Relaxed surfaces of SGaCl (P3m1)

Miller indices refer to the conventional cell with roughly a = 3.6 Å, c = 6.1 Å. A slab's termination, or an adsorbate's site, needn't be the most stable one. Unless it was free, the lattice is the bulk crystal's, which may come from another functional.

A (0001) slab (3 Cl, 3 Ga and 3 S atoms), relaxed in r2SCAN+rVV10 with the first 3 atoms held:
9
Lattice="3.6283 0 0 -1.8142 3.1422 0 0 0 29.3254" pbc="T T F"
S 0 0 13.107
Ga 0 2.095 14.096
Cl 0 2.095 16.219
S 0 0 6.863
Ga 0 2.095 7.874
Cl 0 2.095 9.979
S 0 0 19.342
Ga 0 2.095 20.354
Cl 0 2.095 22.458

A (11-20) slab (9 Cl, 9 Ga and 9 S atoms), relaxed in r2SCAN+rVV10 with the first 9 atoms held:
27
Lattice="6.2844 0 0 0 6.1367 0 0 0 28.4533" pbc="T T F"
S 3.142 0.623 12.412
Ga 5.237 1.612 12.412
Cl 5.237 3.735 12.412
S 0 0.623 14.227
Ga 2.095 1.612 14.227
Cl 2.095 3.735 14.227
S 3.142 0.623 16.041
Ga 5.237 1.612 16.041
Cl 5.237 3.735 16.041
Cl 2.987 2.758 5.823
S 6.229 0.723 6.853
Ga 1.927 1.507 7.145
Ga 5.281 1.578 8.691
Cl 5.272 3.72 8.711
S 3.163 0.588 8.805
Cl 2.113 3.692 10.438
S 6.263 0.622 10.599
Ga 2.073 1.567 10.609
Ga 2.073 1.567 17.844
S 6.263 0.622 17.854
Cl 2.113 3.692 18.015
S 3.163 0.588 19.649
Cl 5.272 3.72 19.742
Ga 5.281 1.578 19.762
Ga 1.927 1.507 21.308
S 6.229 0.723 21.6
Cl 2.987 2.758 22.63

A (10-13) slab (18 Cl, 18 Ga and 18 S atoms), relaxed in r2SCAN+rVV10 with the first 24 atoms held:
54
Lattice="7.2566 0 0 1.8142 11.2481 0 0 0 29.4337" pbc="T T F"
Ga 1.814 3.35 12.113
Ga 5.442 3.35 12.113
Cl 3.628 7.142 12.178
Cl 7.257 7.142 12.178
S 1.814 1.055 12.427
S 5.442 1.055 12.427
Ga 3.628 0.717 13.827
Ga 7.257 0.717 13.827
Cl 1.814 4.508 13.892
Cl 5.442 4.508 13.892
S 1.814 9.669 14.141
S 5.442 9.669 14.141
Ga 3.628 9.331 15.542
Ga 7.257 9.331 15.542
Cl 3.628 1.875 15.606
Cl 7.257 1.875 15.606
S 3.628 7.036 15.856
S 7.257 7.036 15.856
Ga 1.814 6.698 17.256
Ga 5.442 6.698 17.256
Cl 3.628 10.49 17.321
Cl 7.257 10.49 17.321
S 1.814 4.403 17.57
S 5.442 4.403 17.57
S 7.34 8.752 7.026
Cl 3.957 0.906 7.056
S 3.652 9.094 7.209
Ga 4.214 11.157 8.109
Ga 5.584 8.449 8.299
Ga 1.747 8.564 8.473
Cl 0.8 1.184 8.674
S 1.853 6.246 8.975
S 5.453 6.277 9.032
Cl 5.33 10.092 9.93
Ga 3.617 5.981 10.4
Ga 7.309 5.996 10.386
Cl 1.69 9.594 10.361
S 3.632 3.671 10.718
S 7.254 3.706 10.733
Ga 7.245 4.049 18.998
Ga 3.64 4.05 19.015
Cl 5.443 7.89 18.998
Cl 1.809 7.739 19.222
S 3.627 1.798 19.265
S 7.257 1.783 19.284
Ga 1.814 9.914 20.294
Ga 1.827 1.338 20.688
Ga 5.427 1.334 20.685
Cl 3.64 5.247 20.759
Cl 7.249 5.214 20.763
S 3.811 10.333 20.864
S 7.074 10.331 20.863
Cl 1.821 2.433 22.499
Cl 5.435 2.428 22.497

A (10-12) slab (14 Cl, 14 Ga and 14 S atoms), relaxed in r2SCAN+rVV10 with the first 20 atoms held:
42
Lattice="7.2566 0 0 0 8.7837 0 0 0 29.3071" pbc="T T F"
Ga 1.814 4.664 11.361
Ga 5.442 4.664 11.361
S 1.814 2.475 12.117
S 5.442 2.475 12.117
Cl 1.814 6.148 12.88
Cl 5.442 6.148 12.88
Ga 0 2.416 13.556
Ga 3.628 2.416 13.556
S 0 0.227 14.312
S 3.628 0.227 14.312
Cl 0 3.9 15.075
Cl 3.628 3.9 15.075
Ga 1.814 0.168 15.751
Ga 5.442 0.168 15.751
S 1.814 6.762 16.507
S 5.442 6.762 16.507
Cl 1.814 1.651 17.27
Cl 5.442 1.651 17.27
Ga 0 6.704 17.946
Ga 3.628 6.704 17.946
Cl 3.986 1.267 6.903
S 5.521 6.728 7.533
S 1.819 7.089 7.643
Ga 2.401 0.503 8.094
Cl 0.803 1.867 8.377
Ga 3.757 6.673 8.822
Ga 7.171 6.855 9.004
S 0.009 4.7 9.959
S 3.623 4.663 9.95
Cl 3.497 8.587 10.118
Cl 7.119 8.26 10.637
S 0 4.551 18.687
S 3.628 4.593 18.746
Cl 0 8.198 19.447
Cl 3.628 8.068 19.748
Ga 3.628 1.602 20.233
Ga 1.783 4.354 20.183
Ga 5.473 4.354 20.183
S 1.647 2.182 20.757
S 5.609 2.182 20.757
Cl 1.79 5.773 21.766
Cl 5.466 5.773 21.766
